Relaxed structures from a DFT study of one N2 molecule in fluorosilicate glass (SiOF) with 7% F (modelled as Si36F8O68)

They can include metastable forms, forms that only their symmetry keeps from distorting, and reference structures, such as a clean host or a free molecule. Many lattices were held, and may come from another functional. Learned potentials proposed many of the starting structures, and made any amorphous part.

A cell of the film with one added N2 (8 F, 2 N, 68 O and 36 Si atoms), relaxed in r2SCAN+rVV10:
114
Lattice="11.9523 0.2526 0.0195 0.2552 12.1574 0.1109 0.0205 0.1107 12.0461" pbc="T T T"
O 4.256 2.718 0.03
Si 3.599 1.252 0.148
O 8.883 10.151 0.186
F 4.388 6.913 0.388
O 1.06 8.781 0.645
Si 7.445 10.061 0.932
O 9.386 1.024 0.994
O 7.924 6.285 0.953
O 10.549 8.268 1.116
O 3.857 10.448 1.072
O 3.438 0.798 1.704
O 7.412 8.692 1.775
Si 11.913 8.809 1.826
O 7.229 11.271 1.982
Si 7.598 7.171 2.264
Si 3.406 11.429 2.294
N 0.599 3.621 2.377
O 11.518 10.233 2.495
Si 9.786 1.071 2.552
O 11.343 0.686 2.732
O 1.86 11.218 2.679
O 0.601 7.579 2.913
O 6.205 6.705 2.95
O 9.519 2.539 3.164
F 3.527 4.408 3.247
Si 0.348 11.193 3.21
N 0.734 3.212 3.402
O 8.774 7.061 3.365
Si 7.689 11.52 3.509
O 9.16 12.167 3.512
O 4.255 11.08 3.614
F 6.403 0.368 4.043
O 4.432 8.483 3.982
Si 5.467 7.264 4.277
O 11.072 6.256 4.38
Si 0.23 7.164 4.428
O 7.71 10.153 4.361
O 9.022 4.705 4.501
Si 9.101 3.113 4.609
Si 9.47 6.237 4.561
Si 4.044 4.566 4.728
Si 4.244 9.919 4.727
O 12.182 11.221 4.827
O 4.678 6.032 4.939
O 7.629 2.603 5.03
O 5.123 3.409 5.002
O 1.512 6.605 5.225
O 11.562 8.682 5.229
O 6.599 7.893 5.268
Si 6.913 9.454 5.594
O 2.884 9.918 5.58
O 10.141 2.621 5.737
O 5.475 10.185 5.748
O 2.818 4.413 5.763
Si 6.444 3.245 5.896
Si 11.689 10.136 5.917
O 9.122 6.893 5.993
F 6.894 4.695 6.384
Si 1.859 5.541 6.391
O 10.242 10.529 6.515
O 0.05 0.991 6.898
O 7.762 9.636 6.932
O 0.544 4.869 7.014
O 0.811 9.822 7.115
Si 2.39 10.197 7.092
Si 10.623 2.062 7.164
O 6.165 2.373 7.21
F 2.616 6.324 7.539
O 2.541 11.77 7.456
Si 9.241 6.96 7.594
Si 9.217 9.879 7.588
F 2.244 2.161 7.712
Si 1.371 0.847 7.816
O 9.505 1.126 7.851
O 9.762 8.425 8.051
O 3.259 9.311 8.119
O 10.936 3.305 8.159
Si 11.465 4.82 8.233
O 10.234 5.839 8.154
F 7.805 6.735 8.215
Si 6.569 2.289 8.761
O 9.045 10.885 8.829
Si 8.718 0.31 9.016
O 7.168 0.807 9.05
O 7.754 3.353 9.155
O 0.868 0.677 9.327
F 0.242 4.756 9.599
O 5.275 2.68 9.657
Si 3.286 8.947 9.693
O 4.035 7.536 9.936
O 1.733 8.931 10.166
O 9.39 0.548 10.457
O 4.063 10.108 10.506
O 8.538 5.42 10.637
Si 8.118 3.874 10.659
O 4.695 5.084 10.722
Si 0.862 0.594 10.931
O 6.477 7.067 10.9
O 11.147 9.614 10.93
Si 5.229 3.583 11.016
Si 4.912 6.667 10.971
O 9.002 7.931 11.076
O 9.354 3.054 11.266
Si 0.775 9.604 11.268
O 4.563 0.263 11.443
Si 7.979 6.719 11.402
O 1.079 11.183 11.435
O 2.158 1.337 11.513
O 11.527 1.603 11.548
Si 9.919 1.579 11.576
O 6.766 3.677 11.559
Si 9.906 9.048 11.819
Si 4.762 10.81 11.769
O 6.259 10.221 11.912

A cell of the film with one added N2 (8 F, 2 N, 68 O and 36 Si atoms), relaxed in r2SCAN+rVV10:
114
Lattice="11.9523 0.2526 0.0195 0.2552 12.1574 0.1109 0.0205 0.1107 12.0461" pbc="T T T"
Si 3.59 1.252 0.11
O 8.907 10.139 0.177
F 4.375 6.89 0.361
O 1.073 8.747 0.635
O 7.929 6.278 0.945
Si 7.466 10.061 0.917
O 9.382 1.028 0.988
O 10.561 8.242 1.105
O 3.881 10.453 1.056
O 3.415 0.804 1.666
O 7.418 8.69 1.756
Si 11.925 8.781 1.817
O 7.256 11.272 1.966
Si 7.605 7.171 2.251
Si 3.41 11.435 2.27
Si 9.802 1.073 2.54
O 11.527 10.207 2.479
O 11.355 0.665 2.697
O 1.868 11.192 2.652
O 6.211 6.712 2.94
O 0.614 7.557 2.909
O 9.558 2.541 3.16
Si 0.357 11.173 3.185
F 3.412 4.424 3.359
O 8.782 7.069 3.354
Si 7.705 11.527 3.494
O 9.173 12.179 3.509
O 4.264 11.105 3.594
F 6.409 0.37 4.02
O 4.45 8.509 3.958
N 0.963 2.752 4.133
N 1.623 1.881 4.341
Si 5.477 7.286 4.262
O 7.729 10.162 4.347
O 11.073 6.246 4.379
Si 0.237 7.147 4.424
O 9.011 4.71 4.479
Si 9.47 6.237 4.549
Si 9.102 3.12 4.591
Si 4.259 9.944 4.705
Si 4.035 4.603 4.797
O 12.186 11.215 4.803
O 4.687 6.066 4.941
O 7.62 2.608 4.984
O 5.117 3.436 5.012
O 1.512 6.585 5.232
O 11.573 8.673 5.217
O 6.611 7.911 5.253
Si 6.925 9.47 5.579
O 2.9 9.934 5.561
O 10.118 2.636 5.745
O 5.49 10.208 5.726
Si 6.451 3.24 5.881
O 2.882 4.476 5.918
Si 11.7 10.131 5.899
O 9.118 6.888 5.982
F 6.916 4.678 6.393
Si 1.849 5.585 6.455
O 10.255 10.525 6.502
O 11.977 1.244 6.91
O 7.771 9.647 6.92
O 0.539 4.876 7.05
O 0.825 9.822 7.094
Si 2.401 10.211 7.07
Si 10.601 2.065 7.166
O 6.189 2.344 7.182
O 2.535 11.788 7.427
F 2.52 6.44 7.604
Si 9.23 6.959 7.583
Si 9.228 9.877 7.575
Si 1.341 0.835 7.814
O 9.484 1.124 7.846
F 2.193 2.166 7.757
O 9.767 8.42 8.035
O 3.274 9.337 8.104
O 10.924 3.299 8.169
O 10.209 5.83 8.153
F 7.791 6.751 8.202
Si 11.442 4.817 8.252
Si 6.572 2.272 8.74
O 9.057 10.877 8.822
Si 8.711 0.299 9.013
O 7.158 0.789 9.05
O 7.757 3.336 9.137
O 0.823 0.608 9.313
O 5.272 2.679 9.619
F 0.198 4.752 9.63
Si 3.303 8.96 9.675
O 4.051 7.547 9.91
O 1.752 8.941 10.154
O 9.385 0.54 10.453
O 4.085 10.115 10.49
Si 8.111 3.862 10.642
O 8.528 5.41 10.622
O 4.699 5.085 10.674
Si 0.848 0.568 10.92
Si 4.915 6.665 10.945
O 6.479 7.066 10.896
O 11.163 9.588 10.92
Si 5.219 3.581 10.977
O 9.009 7.918 11.066
O 9.349 3.048 11.254
Si 0.787 9.587 11.266
O 4.577 0.271 11.424
Si 7.98 6.711 11.394
O 2.158 1.321 11.457
O 11.524 1.594 11.538
O 6.753 3.667 11.533
O 1.074 11.167 11.461
Si 9.915 1.574 11.568
Si 9.921 9.028 11.809
Si 4.784 10.818 11.752
O 6.283 10.233 11.893
O 4.253 2.835 12.031

A cell of the film with one added N2 (8 F, 2 N, 68 O and 36 Si atoms), relaxed in r2SCAN+rVV10:
114
Lattice="11.9523 0.2526 0.0195 0.2552 12.1574 0.1109 0.0205 0.1107 12.0461" pbc="T T T"
O 4.247 2.723 0.035
Si 3.597 1.254 0.157
O 8.885 10.144 0.181
F 4.396 6.913 0.396
O 1.065 8.776 0.657
N 11.187 5.114 0.775
Si 7.452 10.055 0.935
O 9.4 1.019 1.012
O 7.935 6.271 0.964
O 10.549 8.281 1.136
O 3.861 10.45 1.078
N 11.786 4.368 1.343
O 3.446 0.798 1.712
O 7.418 8.681 1.771
Si 11.918 8.813 1.841
O 7.246 11.261 1.99
Si 7.606 7.164 2.269
Si 3.415 11.43 2.303
O 11.53 10.239 2.508
Si 9.8 1.069 2.57
O 1.871 11.219 2.693
O 11.358 0.693 2.755
O 0.602 7.577 2.925
O 6.213 6.697 2.954
O 9.52 2.534 3.183
Si 0.36 11.197 3.226
F 3.489 4.384 3.26
O 8.781 7.061 3.373
Si 7.706 11.505 3.517
O 9.176 12.156 3.524
O 4.268 11.078 3.62
O 4.441 8.48 3.979
F 6.421 0.351 4.057
Si 5.467 7.255 4.276
O 11.076 6.246 4.389
Si 0.226 7.161 4.439
O 7.722 10.134 4.364
O 9.015 4.705 4.508
Si 9.095 3.113 4.623
Si 9.472 6.234 4.569
Si 4.025 4.558 4.732
Si 4.254 9.914 4.729
O 0.24 10.966 4.822
O 4.664 6.025 4.926
O 7.62 2.605 5.038
O 5.108 3.404 5.01
O 11.546 8.681 5.229
O 1.504 6.616 5.253
O 6.599 7.878 5.275
Si 6.92 9.439 5.596
O 2.894 9.909 5.583
O 5.486 10.176 5.75
O 10.13 2.627 5.759
O 2.805 4.415 5.777
Si 6.431 3.245 5.902
Si 11.691 10.13 5.925
O 9.127 6.889 6.002
F 6.877 4.697 6.389
Si 1.858 5.549 6.414
O 10.248 10.531 6.53
O 0.041 0.988 6.909
O 7.769 9.623 6.935
O 0.549 4.878 7.052
O 0.818 9.801 7.118
Si 2.394 10.187 7.093
Si 10.617 2.062 7.182
O 6.157 2.372 7.217
O 2.534 11.764 7.449
F 2.63 6.328 7.555
Si 9.24 6.958 7.604
Si 9.22 9.874 7.596
F 2.24 2.154 7.707
Si 1.369 0.839 7.818
O 9.502 1.124 7.871
O 9.768 8.421 8.06
O 3.265 9.31 8.126
O 10.939 3.301 8.178
O 10.226 5.833 8.168
F 7.803 6.738 8.221
Si 11.46 4.819 8.259
Si 6.562 2.285 8.767
O 9.037 10.879 8.837
Si 8.709 0.303 9.028
O 7.159 0.801 9.054
O 7.751 3.344 9.162
O 0.878 0.667 9.332
F 0.221 4.753 9.635
O 5.27 2.68 9.663
Si 3.296 8.949 9.701
O 4.051 7.541 9.944
O 1.744 8.924 10.178
O 9.374 0.534 10.475
O 4.068 10.114 10.511
O 8.54 5.408 10.641
Si 8.115 3.863 10.667
O 4.7 5.086 10.727
Si 0.864 0.586 10.936
O 6.49 7.063 10.914
O 11.156 9.603 10.937
Si 5.225 3.583 11.022
Si 4.924 6.668 10.98
O 9.017 7.916 11.087
O 9.347 3.04 11.277
Si 0.782 9.596 11.277
O 4.564 0.268 11.45
Si 7.992 6.707 11.414
O 1.081 11.177 11.443
O 2.154 1.333 11.525
O 11.523 1.595 11.541
Si 9.916 1.566 11.586
O 6.763 3.67 11.567
Si 9.914 9.041 11.826
Si 4.766 10.815 11.774
O 6.262 10.225 11.919

A cell of the film with one added N2 (8 F, 2 N, 68 O and 36 Si atoms), relaxed in r2SCAN+rVV10:
114
Lattice="11.9523 0.2526 0.0195 0.2552 12.1574 0.1109 0.0205 0.1107 12.0461" pbc="T T T"
O 4.256 2.716 0.034
N 1.687 5.525 0.124
Si 3.602 1.248 0.154
O 8.884 10.147 0.185
F 4.425 6.922 0.398
O 1.06 8.788 0.65
N 1.115 4.925 0.865
O 7.917 6.282 0.946
Si 7.447 10.058 0.932
O 9.4 1.017 1.001
O 10.552 8.27 1.119
O 3.859 10.443 1.069
O 3.452 0.789 1.709
O 7.41 8.687 1.773
Si 11.913 8.818 1.831
O 7.237 11.267 1.984
Si 7.596 7.165 2.259
Si 3.411 11.421 2.294
O 11.515 10.242 2.496
Si 9.795 1.072 2.56
O 11.353 0.696 2.748
O 1.864 11.215 2.675
O 6.206 6.697 2.95
O 0.605 7.59 2.918
O 9.517 2.538 3.171
F 3.555 4.391 3.212
Si 0.354 11.197 3.213
O 8.776 7.054 3.357
Si 7.699 11.512 3.51
O 9.169 12.162 3.516
O 4.258 11.067 3.614
F 6.412 0.358 4.048
O 4.43 8.471 3.985
Si 5.466 7.253 4.277
O 11.076 6.253 4.375
Si 0.226 7.168 4.43
O 7.716 10.142 4.358
O 9.02 4.705 4.509
Si 9.101 3.113 4.615
Si 9.473 6.235 4.556
Si 4.042 4.552 4.704
Si 4.247 9.908 4.728
O 0.241 10.965 4.809
O 4.674 6.018 4.931
O 7.629 2.602 5.038
O 5.117 3.397 5.007
O 1.505 6.624 5.241
O 11.544 8.684 5.224
O 6.6 7.883 5.268
Si 6.917 9.444 5.591
O 2.887 9.911 5.582
O 10.143 2.622 5.743
O 2.789 4.399 5.707
O 5.479 10.175 5.746
Si 6.439 3.241 5.901
Si 11.688 10.135 5.916
O 9.127 6.9 5.985
F 6.883 4.692 6.389
Si 1.866 5.533 6.378
O 10.244 10.54 6.514
O 0.052 0.993 6.906
O 7.767 9.631 6.929
O 0.559 4.866 7.024
O 0.809 9.807 7.113
Si 2.388 10.185 7.092
Si 10.624 2.063 7.17
O 6.164 2.368 7.214
F 2.664 6.283 7.519
O 2.536 11.759 7.458
Si 9.248 6.965 7.586
Si 9.22 9.881 7.585
F 2.26 2.151 7.699
Si 1.378 0.844 7.817
O 9.507 1.128 7.859
O 9.773 8.429 8.044
O 10.242 5.843 8.143
O 3.256 9.299 8.12
O 10.939 3.307 8.164
Si 11.469 4.822 8.235
F 7.815 6.739 8.21
Si 6.569 2.286 8.765
O 9.045 10.884 8.829
Si 8.72 0.308 9.021
O 7.169 0.804 9.057
O 7.753 3.351 9.157
O 0.884 0.688 9.331
F 0.235 4.76 9.607
O 5.275 2.678 9.661
Si 3.286 8.943 9.696
O 4.032 7.532 9.944
O 1.733 8.932 10.169
O 9.394 0.541 10.463
O 4.067 10.106 10.502
O 8.548 5.415 10.636
Si 8.118 3.87 10.661
O 4.689 5.081 10.728
Si 0.865 0.598 10.935
O 6.482 7.056 10.88
O 11.149 9.61 10.93
Si 5.227 3.582 11.019
Si 4.916 6.664 10.973
O 9.006 7.927 11.076
O 9.348 3.046 11.273
Si 0.775 9.605 11.269
O 4.562 0.261 11.441
Si 7.981 6.714 11.395
O 1.075 11.186 11.432
O 2.158 1.337 11.529
O 11.529 1.61 11.543
Si 9.921 1.574 11.581
O 6.765 3.681 11.56
Si 9.908 9.045 11.819
Si 4.764 10.808 11.766
O 6.262 10.221 11.911

A cell of the film with one added N2 (8 F, 2 N, 68 O and 36 Si atoms), relaxed in r2SCAN+rVV10:
114
Lattice="11.9523 0.2526 0.0195 0.2552 12.1574 0.1109 0.0205 0.1107 12.0461" pbc="T T T"
O 4.291 2.754 0.083
Si 3.624 1.295 0.196
O 8.872 10.224 0.18
F 4.458 6.972 0.524
O 1.044 8.855 0.648
Si 7.447 10.107 0.945
O 9.444 1.032 0.971
O 7.984 6.34 0.954
O 10.534 8.337 1.111
O 3.871 10.488 1.115
O 3.452 0.837 1.749
O 7.464 8.742 1.794
Si 11.899 8.867 1.828
O 7.214 11.315 1.993
Si 7.645 7.215 2.266
Si 3.414 11.469 2.333
Si 9.809 1.105 2.536
O 11.508 10.281 2.519
O 1.864 11.247 2.692
O 11.361 0.729 2.769
O 6.236 6.741 2.91
O 0.595 7.623 2.896
O 9.522 2.578 3.125
Si 0.358 11.229 3.235
F 3.444 4.373 3.334
O 8.796 7.092 3.39
Si 7.696 11.565 3.513
O 9.166 12.212 3.493
O 4.246 11.129 3.666
O 4.47 8.531 3.953
F 6.409 0.405 4.058
Si 5.498 7.305 4.231
O 11.093 6.273 4.364
Si 0.242 7.187 4.408
O 7.735 10.201 4.369
O 9.049 4.72 4.498
Si 9.126 3.126 4.587
Si 9.496 6.251 4.573
Si 4.267 9.939 4.746
Si 4.06 4.604 4.766
O 0.265 10.986 4.83
O 4.698 6.075 4.875
O 7.661 2.6 5.028
O 5.163 3.465 5.02
O 1.53 6.608 5.183
O 6.641 7.917 5.222
O 11.581 8.696 5.233
Si 6.945 9.472 5.587
O 2.917 9.885 5.615
O 10.186 2.612 5.689
O 5.505 10.194 5.761
Si 6.494 3.277 5.896
O 2.903 4.505 5.886
Si 11.715 10.147 5.93
O 9.176 6.893 6.02
F 7.023 4.717 6.33
Si 1.826 5.582 6.395
O 10.27 10.562 6.521
O 0.042 0.974 6.926
O 0.51 4.827 6.92
O 7.799 9.625 6.926
Si 10.619 2.065 7.138
O 0.832 9.809 7.131
Si 2.412 10.183 7.119
O 6.19 2.447 7.23
O 2.549 11.764 7.457
F 2.259 2.167 7.616
F 2.39 6.436 7.604
Si 9.317 6.996 7.618
Si 9.241 9.912 7.591
N 5.219 6.773 7.685
Si 1.395 0.857 7.804
O 9.467 1.155 7.803
N 5.179 5.699 7.967
O 10.903 3.317 8.131
O 9.82 8.471 8.059
Si 11.493 4.809 8.2
O 10.317 5.892 8.202
O 3.281 9.317 8.166
F 7.892 6.768 8.26
Si 6.572 2.36 8.787
O 9.029 10.931 8.819
Si 8.711 0.359 9.002
O 7.166 0.871 9.076
O 7.764 3.415 9.177
O 0.953 0.744 9.336
F 0.353 4.691 9.526
O 5.282 2.758 9.69
Si 3.273 9.005 9.752
O 3.987 7.599 10.098
O 1.708 9.02 10.172
O 9.431 0.613 10.419
O 4.043 10.188 10.538
O 8.561 5.479 10.642
Si 8.13 3.934 10.678
O 4.669 5.143 10.839
Si 0.894 0.669 10.939
O 6.476 7.103 10.933
O 11.132 9.697 10.931
Si 5.238 3.643 11.064
Si 4.91 6.722 11.087
O 8.993 8.005 11.063
O 9.356 3.104 11.29
Si 0.755 9.688 11.278
Si 7.995 6.776 11.405
O 4.592 0.307 11.495
O 11.554 1.702 11.511
O 1.063 11.264 11.456
O 2.187 1.389 11.554
Si 9.948 1.632 11.556
O 6.781 3.753 11.584
Si 9.894 9.121 11.813
Si 4.765 10.854 11.806
O 6.25 10.231 11.936

A cell of the film with one added N2 (8 F, 2 N, 68 O and 36 Si atoms), relaxed in r2SCAN+rVV10:
114
Lattice="11.9523 0.2526 0.0195 0.2552 12.1574 0.1109 0.0205 0.1107 12.0461" pbc="T T T"
O 8.739 10.135 0.126
Si 3.601 1.071 0.23
F 4.346 6.716 0.452
O 0.916 9.2 0.601
O 7.832 6.224 0.945
O 9.468 1.043 0.965
Si 7.386 9.966 1.004
O 10.519 8.404 1.113
O 3.816 10.349 1.351
O 3.55 0.749 1.822
Si 11.851 9.045 1.804
O 7.583 8.646 1.909
O 7.162 11.235 1.981
Si 7.564 7.078 2.285
Si 9.77 1.153 2.535
Si 3.386 11.438 2.478
O 11.411 10.39 2.595
O 1.808 11.323 2.746
O 0.651 7.811 2.822
O 11.315 0.813 2.853
O 6.098 6.741 2.885
O 9.463 2.639 3.093
F 3.655 4.48 3.069
Si 0.311 11.312 3.307
O 8.67 6.733 3.397
Si 7.646 11.574 3.483
O 9.095 12.261 3.458
O 4.153 11.144 3.856
F 6.347 0.422 3.996
O 4.415 8.534 4.035
O 11.123 6.412 4.195
Si 0.294 7.296 4.313
Si 5.441 7.295 4.253
O 7.702 10.228 4.362
Si 9.19 3.043 4.632
Si 4.067 4.592 4.586
Si 9.583 6.181 4.593
O 9.406 4.61 4.83
O 5.154 3.453 4.895
O 4.658 6.059 4.916
Si 4.241 9.913 4.88
O 0.287 11.054 4.901
O 7.666 2.682 5.012
O 1.576 6.665 5.056
O 6.643 7.894 5.18
O 11.667 8.755 5.229
O 2.77 4.396 5.524
O 10.174 2.206 5.597
Si 6.96 9.441 5.567
Si 6.45 3.322 5.83
O 2.921 9.825 5.782
O 5.524 10.142 5.843
O 9.267 6.938 5.983
Si 11.753 10.182 5.971
Si 1.863 5.547 6.187
F 6.882 4.784 6.295
O 10.29 10.553 6.535
O 0.51 4.907 6.771
O 7.878 9.544 6.858
O 0.14 0.874 6.969
Si 10.686 1.92 7.094
O 6.132 2.458 7.139
F 2.417 2.115 7.228
O 0.807 9.846 7.224
Si 2.399 10.148 7.272
F 2.634 6.251 7.376
Si 9.344 6.962 7.591
Si 9.279 9.851 7.581
O 2.622 11.71 7.641
Si 1.545 0.913 7.763
O 9.609 1.054 7.911
O 10.92 3.309 7.888
Si 11.524 4.783 8.048
O 9.853 8.421 8.077
O 10.333 5.844 8.171
F 7.901 6.71 8.18
O 3.198 9.237 8.324
Si 6.559 2.273 8.673
O 9.021 10.841 8.819
O 7.172 0.789 8.881
N 6.115 9.127 8.874
Si 8.703 0.266 8.994
O 7.732 3.333 9.104
N 6.147 10.185 9.215
O 1.253 1.194 9.313
F 0.427 4.575 9.353
O 5.269 2.567 9.607
Si 3.121 8.732 9.856
O 3.884 7.321 10.016
O 1.539 8.65 10.207
O 9.26 0.501 10.483
Si 8.097 3.817 10.618
O 8.474 5.374 10.63
Si 0.911 0.628 10.78
O 4.663 4.917 10.753
O 10.988 9.608 10.837
O 3.803 9.812 10.846
O 0.984 11.178 10.776
O 6.384 6.961 10.896
Si 5.222 3.42 10.995
Si 4.838 6.498 11.019
O 8.918 7.881 11.113
Si 0.618 9.636 11.092
O 9.373 3.032 11.188
O 11.513 1.541 11.366
Si 7.896 6.658 11.4
Si 9.915 1.551 11.511
O 6.764 3.532 11.526
O 4.74 12.17 11.643
O 2.097 1.076 11.758
Si 9.799 9.054 11.794
O 4.276 2.628 12.027
Si 4.628 10.579 11.984
O 6.107 9.936 12.106
